Relaxed point defects in In2CdGeN4 (Pmn21)

Each is one defect in a periodic cell, named by the atoms that it adds and removes. Nearby atoms may have rearranged, and its site needn't be the most stable one. Unless it was free, the lattice is the bulk crystal's, which may come from another functional.

Cd in place of one N atom (Cd9Ge8In16N31, charge +3), loosely relaxed in r2SCAN:
64
Lattice="6.9923 5.8775 -5.5825 6.9923 -5.8775 -5.5825 -6.9923 5.8775 -5.5825" pbc="T T T"
N 7.012 5.14 -14.456
In 8.725 3.906 -13.882
In 5.229 3.954 -13.935
N 6.986 1.157 -12.062
In 1.766 2.096 -12.045
N 1.925 4.152 -11.945
N 5 3.97 -11.811
N 8.936 3.963 -11.756
N 1.929 9.853 -11.764
N 10.472 0.761 -11.713
N 3.495 6.659 -11.696
N 3.408 0.802 -11.58
In 5.224 1.93 -11.172
Ge 3.484 4.868 -11.183
Cd 6.968 4.896 -11.164
In 1.747 7.785 -11.164
In 8.75 1.905 -11.138
Cd 2.063 1.078 -9.52
N 10.525 -1.119 -9.335
N 3.455 4.711 -9.319
N 3.418 -1.009 -9.239
N 5.54 1.989 -9.051
N 6.891 -0.687 -8.952
N -1.553 1.943 -8.995
N 8.57 1.928 -8.993
N -1.503 7.788 -8.951
N 1.522 7.789 -9.02
N 0.005 5.092 -8.885
N 6.974 5.131 -8.928
In 8.684 -1.705 -8.543
In 5.233 -1.935 -8.361
Cd 10.478 0.949 -8.369
Ge 7.042 1.091 -8.369
In 1.737 3.914 -8.385
In 5.235 4.001 -8.384
Cd 3.439 6.784 -8.384
In -1.744 3.984 -8.325
In 8.69 3.971 -8.334
Ge 0.031 6.9 -8.332
Ge -0.21 0.986 -8.21
Cd 4.131 0.805 -7.951
N 6.914 -4.758 -6.526
N 6.966 1.16 -6.502
N -0.027 1.167 -6.401
N 5.005 -1.902 -6.208
N 1.954 3.94 -6.226
N -1.993 4.005 -6.182
N 5.032 3.977 -6.243
N 3.507 0.763 -5.901
In 5.195 -3.954 -5.576
Cd 6.949 -0.912 -5.576
In -1.823 1.958 -5.551
Ge -3.533 4.832 -5.564
Ge 3.505 4.846 -5.615
Cd 6.967 4.948 -5.593
Cd -0.011 4.955 -5.638
Ge 3.473 -1.081 -5.504
In 1.759 1.931 -5.502
In 5.295 1.995 -5.484
N 3.476 -1.185 -3.647
N -1.616 1.929 -3.431
N 1.502 1.971 -3.29
Cd 3.566 0.897 -2.914
Ge -0.108 1.026 -2.823

Cd in place of one N atom (Cd9Ge8In16N31, charge +5), loosely relaxed in r2SCAN:
64
Lattice="6.9923 5.8775 -5.5825 6.9923 -5.8775 -5.5825 -6.9923 5.8775 -5.5825" pbc="T T T"
N 7.07 5.166 -14.461
In 5.195 3.916 -13.948
Cd 3.459 6.871 -13.922
In 8.759 3.825 -13.818
N 6.981 1.185 -12.077
In 1.87 2.191 -12.07
N 1.945 4.227 -11.963
N 5.024 4.002 -11.822
N 1.945 9.865 -11.767
N 10.496 0.764 -11.724
N 8.943 3.944 -11.721
N 3.539 6.709 -11.669
N 3.427 0.785 -11.546
In 5.239 1.958 -11.152
Ge 3.506 4.91 -11.199
In 1.75 7.793 -11.161
In 8.758 1.883 -11.123
Cd 6.998 4.869 -11.099
Cd 1.714 0.491 -9.921
N 3.423 -1.091 -9.256
N 10.544 -1.055 -9.314
N 3.46 4.697 -9.335
N -1.496 1.948 -9.005
N 8.55 1.93 -8.99
N 5.506 1.995 -9.039
N -1.525 7.802 -9.003
N 1.534 7.759 -9.02
N 6.88 -0.662 -8.943
N -0.032 5.139 -8.905
N 6.985 5.143 -8.867
In 8.68 -1.654 -8.566
Ge 7.009 1.11 -8.354
In 5.232 3.997 -8.395
Cd 3.5 6.835 -8.388
In 5.258 -1.897 -8.307
In -1.734 3.986 -8.345
In 8.717 3.967 -8.348
Ge -0.002 6.944 -8.347
In 1.756 4.287 -8.241
Ge -0.389 0.883 -8.08
Cd 3.913 0.851 -8.15
N 6.98 1.181 -6.496
N 7.03 -4.772 -6.427
N -0.007 1.155 -6.35
N 4.961 3.92 -6.263
N 5.026 -1.913 -6.173
N -1.946 3.972 -6.209
N 1.935 3.974 -6.155
N 3.477 0.743 -6.023
Cd 6.873 4.792 -5.742
In 5.232 -3.966 -5.593
Cd 6.962 -0.894 -5.588
Ge -3.469 4.773 -5.589
Ge 3.516 4.868 -5.587
Cd -0.052 5.006 -5.598
Ge 3.486 -1.077 -5.52
In 1.796 1.936 -5.48
In 5.246 1.918 -5.549
In -1.785 1.975 -5.461
N 3.493 -1.161 -3.658
N -1.55 1.95 -3.346
N 1.539 1.998 -3.266
Cd 3.583 0.886 -2.885
Ge -0.043 1.035 -2.762

Cd in place of one N atom (Cd9Ge8In16N31, charge -1), loosely relaxed in r2SCAN:
64
Lattice="6.9923 5.8775 -5.5825 6.9923 -5.8775 -5.5825 -6.9923 5.8775 -5.5825" pbc="T T T"
N 6.791 4.92 -14.471
In 8.664 4.025 -13.964
In 5.117 3.835 -13.87
N 6.974 1.194 -12.074
N 1.943 4.057 -11.944
N 8.957 3.962 -11.824
N 1.929 9.855 -11.769
N 10.501 0.786 -11.671
N 4.96 3.936 -11.743
N 3.43 6.665 -11.738
In 1.828 1.951 -11.52
In 5.169 1.888 -11.155
In 8.75 1.924 -11.165
Cd 0.015 4.941 -11.174
Ge 3.45 4.886 -11.174
Cd 6.961 4.854 -11.149
In 1.738 7.81 -11.13
N 3.483 -1.106 -9.295
N 10.482 -1.135 -9.271
N 3.561 4.992 -9.317
N 5.609 1.996 -9.057
N -1.589 1.882 -8.989
N 8.585 1.928 -9.017
N -1.57 7.729 -9.014
N 1.503 7.834 -8.993
N 6.927 -0.698 -8.905
Cd 1.975 1.723 -8.946
N 0.022 5.148 -8.893
N 6.995 5.096 -8.906
In 8.669 -1.886 -8.51
In 5.274 -1.972 -8.371
Cd 10.476 0.93 -8.383
Ge 7.081 1.085 -8.355
In 5.203 4.005 -8.402
Ge -0.019 6.946 -8.35
Ge -0.163 0.833 -8.314
In -1.691 3.934 -8.347
In 8.721 3.964 -8.335
Cd 3.487 6.977 -8.332
In 1.874 4.248 -8.242
Cd 4.149 0.696 -8.108
N 6.967 -4.737 -6.585
N 6.974 1.173 -6.491
N -0.123 1.034 -6.422
N 4.991 3.993 -6.252
N -3.428 6.565 -6.306
N 5.037 -1.914 -6.225
N -1.984 3.938 -6.208
N 1.897 4.074 -6.08
N 3.508 0.737 -6.001
In 1.698 1.931 -5.721
In 5.27 -3.962 -5.556
In -1.835 1.891 -5.574
Ge -3.509 4.844 -5.607
Cd -0.089 4.99 -5.587
Cd 6.958 4.983 -5.575
Ge 3.491 -1.094 -5.544
In 5.242 1.99 -5.542
Ge 3.499 4.875 -5.533
N 3.512 -1.249 -3.696
N -1.548 1.928 -3.457
N 1.501 1.914 -3.517
Cd 3.454 0.877 -2.967
Ge -0.024 1.025 -2.86

Cd in place of one N atom (Cd9Ge8In16N31, charge -3), loosely relaxed in r2SCAN:
64
Lattice="6.9923 5.8775 -5.5825 6.9923 -5.8775 -5.5825 -6.9923 5.8775 -5.5825" pbc="T T T"
N 6.787 4.965 -14.467
In 8.71 4.154 -13.972
In 5.113 3.903 -13.847
N 6.956 1.229 -12.055
N 1.972 4.034 -11.965
N 8.979 3.974 -11.821
N 1.941 9.849 -11.798
N 10.508 0.793 -11.691
N 4.958 3.939 -11.714
N 3.427 6.678 -11.693
In 1.875 1.928 -11.43
In 8.759 1.935 -11.179
Cd 0.053 4.928 -11.178
In 5.138 1.878 -11.108
Cd 6.973 4.841 -11.131
Ge 3.444 4.888 -11.145
In 1.737 7.837 -11.081
Cd -0.016 10.859 -11.15
N 3.585 -1.377 -9.377
N 10.482 -1.107 -9.279
N 3.526 4.997 -9.287
N -1.685 1.853 -8.989
N 8.578 1.911 -9.033
N 5.626 1.977 -9.03
N -1.613 7.833 -9.011
N 1.475 7.918 -8.954
N 6.963 -0.716 -8.902
Cd 1.891 1.826 -8.881
N 6.977 5.062 -8.881
N -0.083 5.308 -8.943
In 8.696 -1.93 -8.532
In -1.647 3.921 -8.396
In 5.153 3.968 -8.392
Cd 3.467 7.003 -8.351
In 5.331 -1.997 -8.338
Ge -0.195 0.894 -8.316
Cd 10.426 0.927 -8.338
Ge 7.079 1.074 -8.347
In 8.716 3.937 -8.348
In 1.701 4.268 -8.308
Ge -0.07 7.052 -8.34
Cd 4.005 0.64 -8.225
N 7.016 -4.734 -6.575
N 7.008 1.172 -6.48
N -0.147 0.998 -6.405
N -1.935 3.918 -6.269
N -3.406 6.525 -6.346
N 5.065 -1.945 -6.202
N 5.002 4.002 -6.239
N 1.898 4.094 -6.085
N 3.573 0.715 -5.945
In 1.735 1.909 -5.81
In 5.291 -3.992 -5.551
In 5.251 1.977 -5.562
Ge -3.465 4.794 -5.638
Cd -0.084 5.002 -5.594
Ge 3.523 -1.099 -5.528
In -1.82 1.908 -5.545
Ge 3.494 4.882 -5.546
N 3.512 -1.288 -3.687
N 1.513 1.881 -3.561
N -1.515 1.893 -3.429
Cd 3.474 0.858 -3.003
Ge 0.008 0.996 -2.854

Cd in place of one N atom (Cd9Ge8In16N31, charge +2, atomic moments summing to 0.7 μB), loosely relaxed in r2SCAN:
64
Lattice="6.9923 5.8775 -5.5825 6.9923 -5.8775 -5.5825 -6.9923 5.8775 -5.5825" pbc="T T T"
N 6.995 5.17 -14.48
In 8.76 3.941 -14.061
In 5.234 3.981 -13.994
N 6.986 1.186 -12.089
N 3.456 0.678 -11.763
N 5.029 3.918 -11.833
N 1.97 4.041 -11.785
N 8.854 4.065 -11.849
N 10.49 0.764 -11.75
N 3.578 6.643 -11.719
N 1.98 9.794 -11.721
In 1.803 1.968 -11.285
In 5.136 1.797 -11.228
In 8.793 1.893 -11.224
Ge 3.535 4.85 -11.156
In 1.79 7.733 -11.17
Cd 6.847 3.952 -10.522
N 3.524 -1.082 -9.286
N 10.461 -1.083 -9.271
N 3.508 4.775 -9.293
N -1.596 2.004 -9.12
N 1.574 2 -9.126
N 5.483 2.02 -9.073
N 8.503 2.006 -9.07
N -1.527 7.818 -9.019
N 1.54 7.783 -9.029
N 6.988 -0.68 -8.946
N -0.014 5.166 -8.925
Ge -0.018 1.168 -8.758
N 6.987 5.102 -8.658
In 5.282 -1.852 -8.388
Cd 3.502 1 -8.41
Cd 10.471 1.002 -8.403
Ge 6.988 1.106 -8.398
In -1.744 4.032 -8.399
In 1.724 4.034 -8.415
Ge -0.001 6.95 -8.372
Cd 3.518 6.855 -8.432
In 8.703 -1.804 -8.327
In 8.809 3.995 -8.256
In 5.142 3.999 -8.209
N 6.978 -4.692 -6.46
Cd 0.359 0.056 -6.498
N 6.995 1.173 -6.528
N 4.972 -1.834 -6.257
N 1.956 4.016 -6.254
N -1.935 3.929 -6.245
N 3.442 0.817 -6.13
N 5.007 3.969 -6.108
In 5.18 -3.884 -5.691
Cd 7.006 4.935 -5.674
Ge 3.447 -0.989 -5.588
Cd 6.962 -0.916 -5.607
In 5.246 1.903 -5.568
Ge -3.474 4.792 -5.564
Cd -0.007 4.973 -5.614
In -1.686 1.906 -5.542
Ge 3.477 4.878 -5.546
In 1.85 2.089 -5.402
N 3.475 -1.105 -3.73
N -1.514 1.958 -3.402
N 1.551 1.986 -3.305
Cd 3.517 0.968 -2.84
Ge 0.002 1.072 -2.743

Cd in place of one N atom (Cd9Ge8In16N31, charge -2, atomic moments summing to 0.6 μB), relaxed in r2SCAN:
64
Lattice="6.9923 5.8775 -5.5825 6.9923 -5.8775 -5.5825 -6.9923 5.8775 -5.5825" pbc="T T T"
N 6.799 4.948 -14.471
In 8.687 4.077 -13.968
In 5.122 3.874 -13.863
N 6.964 1.211 -12.067
N 1.959 4.043 -11.954
N 8.97 3.965 -11.822
N 1.936 9.85 -11.782
N 10.505 0.789 -11.684
N 4.96 3.938 -11.732
N 3.429 6.672 -11.715
In 1.852 1.94 -11.45
In 8.754 1.926 -11.171
Cd 0.037 4.933 -11.179
Ge 3.448 4.886 -11.162
In 5.153 1.885 -11.131
Cd 6.968 4.845 -11.137
In 1.737 7.821 -11.107
N 3.542 -1.254 -9.331
N 10.484 -1.122 -9.276
N 3.545 4.995 -9.304
N -1.643 1.865 -8.989
N 8.582 1.918 -9.025
N 5.623 1.987 -9.045
N -1.594 7.785 -9.017
N 1.488 7.866 -8.974
N 6.948 -0.709 -8.901
Cd 1.917 1.824 -8.902
N 6.984 5.077 -8.89
N -0.039 5.228 -8.92
In 8.686 -1.911 -8.52
Cd 10.448 0.926 -8.358
Ge 7.08 1.078 -8.351
In -1.677 3.925 -8.372
In 5.175 3.983 -8.396
In 5.31 -1.987 -8.347
Ge -0.175 0.871 -8.318
In 8.718 3.949 -8.341
In 1.785 4.283 -8.271
Ge -0.051 6.998 -8.348
Cd 3.483 6.991 -8.343
Cd 4.064 0.669 -8.187
N 6.998 -4.732 -6.579
N 6.991 1.172 -6.485
N -0.137 1.01 -6.414
N -3.42 6.543 -6.32
N 5.054 -1.933 -6.207
N -1.959 3.925 -6.24
N 4.998 3.997 -6.244
N 1.895 4.09 -6.084
N 3.544 0.72 -5.981
In 1.718 1.92 -5.774
In 5.282 -3.981 -5.553
In -1.826 1.898 -5.559
In 5.241 1.979 -5.559
Ge -3.486 4.815 -5.62
Cd -0.091 4.996 -5.586
Cd 6.969 4.982 -5.575
Ge 3.509 -1.098 -5.536
Ge 3.496 4.878 -5.541
N 3.508 -1.263 -3.69
N 1.507 1.897 -3.546
N -1.528 1.91 -3.443
Cd 3.46 0.872 -2.978
Ge -0.005 1.009 -2.856

Cd in place of one Ge atom (Cd9Ge7In16N32, charge -2), relaxed in r2SCAN:
64
Lattice="6.9923 5.8775 -5.5825 6.9923 -5.8775 -5.5825 -6.9923 5.8775 -5.5825" pbc="T T T"
N 6.992 4.811 -14.612
In 5.259 3.904 -13.96
In 8.726 3.904 -13.96
N 6.992 1.158 -12.082
N 5.01 3.934 -11.805
N 8.976 3.934 -11.805
N 1.962 4.016 -11.823
N 1.988 9.816 -11.83
N 3.501 0.731 -11.715
N 10.483 0.731 -11.715
N 3.499 6.644 -11.696
In 1.787 1.947 -11.176
In 5.215 1.893 -11.159
In 8.77 1.893 -11.158
Cd 0 4.939 -11.152
Ge 3.505 4.852 -11.158
Cd 6.992 4.894 -11.156
In 1.764 7.788 -11.158
N 3.494 -1.171 -9.295
N 10.491 -1.17 -9.294
N 3.541 4.802 -9.299
N 1.804 2.049 -9.101
N -1.807 2.05 -9.102
N 5.474 1.918 -9.021
N 8.51 1.918 -9.021
N -1.551 7.716 -9.019
N 1.551 7.716 -9.019
N 6.992 -0.728 -8.925
N 0.001 5.104 -8.883
N 6.992 5.125 -8.848
In 5.264 -1.88 -8.37
In 8.72 -1.88 -8.371
Cd 3.511 0.929 -8.381
Cd 10.472 0.929 -8.38
Cd -0.002 1.026 -8.387
Ge 6.992 1.06 -8.37
In -1.78 3.988 -8.38
In 1.781 3.987 -8.379
In 5.249 3.959 -8.382
In 8.736 3.96 -8.384
Cd 3.516 6.835 -8.378
Ge 0 6.899 -8.368
N 6.993 -4.714 -6.478
N 6.992 1.15 -6.502
N 5.031 -1.862 -6.239
N 0 1.097 -6.202
N 5.005 3.938 -6.247
N -1.956 3.974 -6.213
N 1.957 3.974 -6.213
N 3.493 0.767 -6.114
In 5.206 -3.931 -5.595
Ge 3.488 -1.025 -5.576
In 5.228 1.91 -5.575
Ge -3.497 4.825 -5.577
Ge 3.498 4.825 -5.576
Cd 0 4.931 -5.619
Cd 6.993 4.929 -5.629
In -1.761 1.925 -5.537
In 1.761 1.925 -5.538
N 3.451 -1.074 -3.717
N -1.54 1.949 -3.368
N 1.539 1.949 -3.368
Cd 3.476 0.958 -2.796
Ge 0 1.061 -2.766

Cd in place of one Ge atom (Cd9Ge7In16N32, charge -1, atomic moments summing to 0.8 μB), relaxed in r2SCAN:
64
Lattice="6.9923 5.8775 -5.5825 6.9923 -5.8775 -5.5825 -6.9923 5.8775 -5.5825" pbc="T T T"
N 6.994 4.832 -14.629
In 5.238 3.914 -13.954
In 8.748 3.913 -13.954
N 6.993 1.154 -12.082
N 5.018 3.947 -11.803
N 8.968 3.947 -11.804
N 1.962 4.001 -11.816
N 1.987 9.822 -11.827
N 3.512 0.733 -11.72
N 10.473 0.733 -11.72
N 3.494 6.64 -11.687
In 1.795 1.934 -11.193
In 5.222 1.899 -11.16
In 8.763 1.899 -11.159
Ge 3.5 4.847 -11.157
Cd 0 4.939 -11.161
Cd 6.993 4.911 -11.159
In 1.761 7.792 -11.163
N 3.499 -1.164 -9.295
N 10.486 -1.164 -9.294
N 3.522 4.781 -9.294
N -1.815 2.019 -9.097
N 1.814 2.019 -9.097
N 5.477 1.925 -9.022
N 8.507 1.926 -9.021
N -1.541 7.738 -9.019
N 1.541 7.736 -9.019
N 6.992 -0.729 -8.919
N -0.001 5.101 -8.888
N 6.991 5.133 -8.863
In 5.268 -1.885 -8.367
In 8.717 -1.885 -8.368
Cd 3.546 0.923 -8.371
Cd 10.438 0.924 -8.37
Cd -0.001 1.044 -8.392
Ge 6.992 1.061 -8.37
In -1.774 3.98 -8.365
In 1.771 3.98 -8.364
In 5.252 3.965 -8.383
In 8.732 3.966 -8.384
Cd 3.505 6.829 -8.383
Ge 0 6.9 -8.363
N 6.992 -4.719 -6.477
N 6.992 1.149 -6.501
N 5.031 -1.876 -6.233
N 0 1.128 -6.23
N 5.006 3.945 -6.244
N -1.955 3.968 -6.209
N 1.955 3.968 -6.209
N 3.498 0.763 -6.105
Cd 6.993 4.926 -5.661
In 5.197 -3.943 -5.609
Ge 3.493 -1.03 -5.575
In 5.232 1.914 -5.581
Ge -3.493 4.827 -5.578
Ge 3.494 4.828 -5.578
Cd 0 4.934 -5.609
In -1.771 1.924 -5.528
In 1.771 1.923 -5.528
N 3.469 -1.093 -3.712
N -1.546 1.941 -3.365
N 1.545 1.941 -3.365
Cd 3.487 0.953 -2.801
Ge 0 1.063 -2.767

Cd in place of one In atom (Cd9Ge8In15N32, charge -1), relaxed in r2SCAN:
64
Lattice="6.9923 5.8775 -5.5825 6.9923 -5.8775 -5.5825 -6.9923 5.8775 -5.5825" pbc="T T T"
N 6.99 5.13 -14.484
In 5.258 3.969 -13.953
In 8.729 3.974 -13.965
N 6.999 1.163 -12.082
N 1.953 4.044 -11.822
N 5.024 3.963 -11.804
N 8.962 3.963 -11.814
N 1.978 9.828 -11.804
N 3.568 0.701 -11.734
N 10.481 0.755 -11.688
N 3.506 6.648 -11.699
In 5.213 1.908 -11.169
In 8.757 1.919 -11.161
Ge 3.485 4.845 -11.168
Cd 6.989 4.918 -11.182
In 1.764 7.785 -11.167
Cd 0.024 10.843 -11.182
Cd 1.775 1.908 -11.141
N 3.508 -1.16 -9.298
N 10.486 -1.147 -9.289
N 3.498 4.749 -9.292
N -1.532 1.912 -9.009
N 5.46 1.922 -9.015
N 8.526 1.919 -9.011
N -1.539 7.798 -9.015
N 1.53 7.798 -9.016
N 6.992 -0.744 -8.913
N 1.543 1.918 -8.904
N -0.003 5.139 -8.903
N 6.991 5.118 -8.921
In 5.266 -1.914 -8.369
In 8.724 -1.922 -8.355
Cd 3.491 0.938 -8.409
Cd 10.49 0.939 -8.388
Ge 6.99 1.051 -8.368
In -1.73 3.964 -8.375
In 1.734 3.965 -8.382
In 5.255 3.971 -8.371
In 8.724 3.97 -8.366
Cd 3.493 6.824 -8.38
Ge -0.004 6.933 -8.366
Ge 0.008 1.051 -8.346
N 6.936 -4.761 -6.527
N -0.012 1.119 -6.474
N 6.986 1.16 -6.501
N 5.03 -1.912 -6.219
N -1.936 3.937 -6.228
N 1.963 3.973 -6.221
N 5.03 3.966 -6.22
N 3.498 0.751 -6.115
In 5.241 -3.969 -5.583
Ge 3.499 -1.043 -5.575
Cd 7 -0.943 -5.598
In -1.758 1.906 -5.573
In 1.757 1.916 -5.601
In 5.224 1.918 -5.582
Ge -3.468 4.823 -5.589
Ge 3.495 4.834 -5.572
Cd 0.002 4.948 -5.604
N 3.496 -1.151 -3.709
N 1.515 1.916 -3.453
N -1.547 1.918 -3.435
Cd 3.472 0.947 -2.795
Ge -0.014 1.041 -2.785

Ge in place of one N atom (Cd8Ge9In16N31, charge +1, atomic moments summing to 1.4 μB), loosely relaxed in r2SCAN:
64
Lattice="6.9923 5.8775 -5.5825 6.9923 -5.8775 -5.5825 -6.9923 5.8775 -5.5825" pbc="T T T"
N 6.892 5.069 -14.457
In 8.693 4.002 -13.965
In 5.167 3.94 -13.911
N 6.979 1.18 -12.084
N 1.934 4.041 -11.918
N 4.97 3.951 -11.775
N 8.941 3.972 -11.826
N 1.926 9.859 -11.788
N 10.479 0.774 -11.694
N 3.44 6.653 -11.703
In 1.859 1.936 -11.59
In 5.195 1.901 -11.168
In 8.744 1.932 -11.167
Ge 3.449 4.863 -11.181
In 1.721 7.812 -11.153
Cd 6.961 4.858 -11.148
N 3.493 -1.171 -9.315
N 10.472 -1.111 -9.292
N 3.489 4.845 -9.304
Ge 1.766 1.872 -9.066
N -1.607 1.906 -8.985
N 8.528 1.935 -9.022
N 5.515 1.97 -9.042
N -1.562 7.826 -9.031
N 1.502 7.824 -9.011
N 6.931 -0.711 -8.922
N 6.972 5.114 -8.906
N -0.07 5.198 -8.925
In 8.676 -1.858 -8.484
In 5.264 -1.948 -8.363
Cd 10.428 0.953 -8.374
Ge 7.015 1.077 -8.369
In -1.749 3.964 -8.358
In 5.218 3.995 -8.387
In 8.7 3.972 -8.351
Cd 3.474 6.919 -8.36
Ge -0.043 6.99 -8.363
In 1.732 4.328 -8.254
Cd 3.873 0.754 -8.231
Ge -0.196 0.945 -8.226
N 6.966 -4.736 -6.542
N 6.964 1.16 -6.506
N -0.105 1.073 -6.376
N -3.42 6.57 -6.286
N 5.018 -1.916 -6.22
N -1.981 3.94 -6.221
N 5 3.99 -6.244
N 1.915 4.015 -6.147
N 3.488 0.754 -6.032
In 5.237 -3.963 -5.564
Ge 3.477 -1.074 -5.563
Cd 6.98 -0.935 -5.612
In 1.706 1.915 -5.621
In 5.233 1.967 -5.577
Ge -3.509 4.832 -5.611
Ge 3.496 4.865 -5.561
Cd -0.084 4.983 -5.592
Cd 6.964 4.97 -5.576
In -1.845 1.917 -5.544
N 3.476 -1.205 -3.711
N -1.565 1.916 -3.424
N 1.503 1.929 -3.441
Cd 3.499 0.907 -2.964
Ge -0.036 1.03 -2.825

Ge in place of one N atom (Cd8Ge9In16N31, charge +3), loosely relaxed in r2SCAN:
64
Lattice="6.9923 5.8775 -5.5825 6.9923 -5.8775 -5.5825 -6.9923 5.8775 -5.5825" pbc="T T T"
N 7.003 5.057 -14.49
In 5.254 3.963 -13.93
In 8.766 4.004 -13.91
N 7.022 1.199 -11.941
N 1.978 3.925 -11.852
N 5.017 3.961 -11.797
N 8.935 3.99 -11.753
N 1.994 9.857 -11.815
N 3.504 0.769 -11.656
N 10.475 0.755 -11.685
N 3.477 6.618 -11.699
Ge 3.467 4.826 -11.168
Cd 6.97 4.942 -11.17
In 1.781 7.816 -11.167
Cd 0.03 10.825 -11.184
In 1.749 1.918 -11.119
In 5.206 1.941 -11.101
In 8.825 1.949 -11.094
Ge -1.451 5.742 -9.694
N 10.519 -1.208 -9.315
N 3.478 -1.077 -9.267
N 3.426 4.716 -9.299
N -1.553 1.774 -9.058
N 1.491 1.919 -8.983
N 5.463 1.959 -8.976
N 8.583 1.968 -8.979
N -1.484 7.662 -9.01
N 1.599 7.829 -8.993
N 7.021 5.14 -8.914
N 7.008 -0.714 -8.844
In 5.239 -1.924 -8.475
In 8.745 -1.934 -8.435
Cd 10.451 0.849 -8.377
Ge -0.006 0.973 -8.362
Cd 3.497 0.997 -8.387
Ge 7.022 1.116 -8.382
In 5.25 4.026 -8.41
In 8.751 4.011 -8.361
Cd 3.514 6.787 -8.354
In 1.671 3.971 -8.344
Ge 0.16 7.058 -8.169
In -1.797 3.592 -8.105
N 7.019 -4.732 -6.493
N -0.032 1.141 -6.51
N 7.022 1.214 -6.516
N 4.976 -1.988 -6.334
N 5.041 4.049 -6.264
N 1.953 3.966 -6.213
Cd 7.018 -1.008 -6.074
N 3.508 0.77 -6.093
N -1.945 3.931 -6.058
In 5.227 2.033 -5.759
Ge 3.506 -1.055 -5.668
In 5.234 -3.99 -5.629
In 1.737 1.901 -5.619
Ge 3.493 4.847 -5.593
In -1.773 1.81 -5.497
Ge -3.51 4.858 -5.539
Cd 0.029 4.946 -5.534
N 3.709 -1.081 -3.704
N 1.495 1.924 -3.48
N -1.545 1.885 -3.393
Ge 0 1.049 -2.768
Cd 3.315 1.031 -2.668

Ge in place of one N atom (Cd8Ge9In16N31, charge +5), loosely relaxed in r2SCAN:
64
Lattice="6.9923 5.8775 -5.5825 6.9923 -5.8775 -5.5825 -6.9923 5.8775 -5.5825" pbc="T T T"
In 5.179 3.944 -14.108
In 8.807 3.943 -14.11
N 6.994 5.24 -14.052
N 6.993 1.147 -12.116
Ge 6.996 5.42 -12.126
N 5.323 4.172 -11.859
N 8.664 4.173 -11.86
N 3.496 0.743 -11.757
N 10.49 0.743 -11.757
N 2.114 4.019 -11.833
N 3.562 6.684 -11.744
N 1.991 9.834 -11.63
In 5.198 1.859 -11.279
In 8.788 1.858 -11.279
In 1.851 1.999 -11.246
Ge 3.623 4.907 -11.181
In 1.762 7.738 -11.158
Cd 6.994 3.74 -10.161
N 3.555 -1.055 -9.276
N 10.431 -1.055 -9.276
N 3.525 4.772 -9.327
N -1.583 1.989 -9.051
N 1.584 1.99 -9.051
N 5.503 2.044 -9.099
N 8.482 2.043 -9.098
N 0 5.172 -8.993
N -1.542 7.797 -9.019
N 1.543 7.797 -9.02
N 6.993 -0.695 -8.928
Ge 0.001 1.177 -8.877
In 5.288 -1.857 -8.363
In 8.698 -1.857 -8.363
Cd 3.549 1.004 -8.414
Cd 10.436 1.004 -8.415
Ge 6.993 1.091 -8.397
In -1.724 4.07 -8.429
In 1.726 4.071 -8.43
N 6.993 5.091 -8.444
Cd 3.52 6.848 -8.437
Ge 0 6.943 -8.397
In 5.076 3.993 -8.16
In 8.91 3.992 -8.16
N 6.993 1.162 -6.533
N 6.993 -4.592 -6.42
N 4.881 -1.858 -6.251
N -1.93 3.963 -6.274
N 1.932 3.964 -6.275
N 3.432 0.807 -6.16
N 5.003 3.957 -6.048
Cd 6.993 4.96 -5.887
In 5.144 -3.879 -5.664
Cd 6.993 -0.941 -5.666
Ge 3.372 -0.97 -5.598
In 5.232 1.861 -5.575
Cd 0.001 4.961 -5.598
In -1.803 1.978 -5.511
In 1.804 1.978 -5.512
Ge 3.44 4.85 -5.548
Ge -3.438 4.85 -5.548
N 3.469 -1.106 -3.744
N -1.511 1.95 -3.41
N 1.512 1.951 -3.411
Cd 3.472 0.97 -2.854
Ge 0.001 1.08 -2.725

Ge in place of one N atom (Cd8Ge9In16N31, charge -1), loosely relaxed in r2SCAN:
64
Lattice="6.9923 5.8775 -5.5825 6.9923 -5.8775 -5.5825 -6.9923 5.8775 -5.5825" pbc="T T T"
N 6.868 5.015 -14.462
In 8.712 4.042 -13.967
In 5.166 3.918 -13.882
N 6.98 1.192 -12.066
N 1.975 4.022 -11.935
N 8.978 3.969 -11.821
N 1.947 9.848 -11.785
N 10.503 0.777 -11.69
N 4.986 3.94 -11.743
N 3.455 6.658 -11.697
In 1.825 1.923 -11.418
In 8.761 1.927 -11.168
Cd 0.045 4.926 -11.178
Ge 3.465 4.865 -11.156
In 5.182 1.884 -11.139
Cd 6.984 4.856 -11.147
In 1.745 7.811 -11.121
N 3.544 -1.261 -9.329
N 10.492 -1.116 -9.279
N 3.519 4.901 -9.291
N -1.63 1.867 -8.983
Ge 1.796 1.865 -8.951
N 5.54 1.944 -9.021
N 8.543 1.917 -9.023
N -1.579 7.814 -9.009
N 1.5 7.848 -8.983
N 6.966 -0.726 -8.905
N 6.985 5.083 -8.9
N -0.053 5.23 -8.921
In 8.706 -1.914 -8.492
Cd 10.434 0.938 -8.357
Ge 7.033 1.064 -8.357
In -1.691 3.934 -8.378
In 5.202 3.974 -8.389
Cd 3.489 6.936 -8.361
In 5.299 -1.958 -8.343
Ge -0.156 0.922 -8.293
In 8.717 3.948 -8.344
In 1.734 4.23 -8.286
Ge -0.045 6.996 -8.35
Cd 3.818 0.746 -8.247
N 6.985 -4.75 -6.57
N 6.996 1.158 -6.489
N -0.096 1.043 -6.411
N -3.429 6.564 -6.274
N 5.057 -1.934 -6.198
N -1.951 3.935 -6.242
N 5.009 3.981 -6.238
N 1.924 4.048 -6.115
N 3.547 0.728 -5.983
In 1.743 1.91 -5.72
In 5.272 -3.984 -5.554
In -1.808 1.911 -5.553
In 5.253 1.955 -5.562
Ge -3.479 4.82 -5.609
Cd -0.061 4.979 -5.586
Cd 6.978 4.966 -5.574
Ge 3.516 -1.082 -5.537
Ge 3.503 4.865 -5.549
N 3.501 -1.244 -3.689
N 1.518 1.896 -3.511
N -1.528 1.913 -3.434
Cd 3.481 0.887 -2.942
Ge -0.007 1.013 -2.845
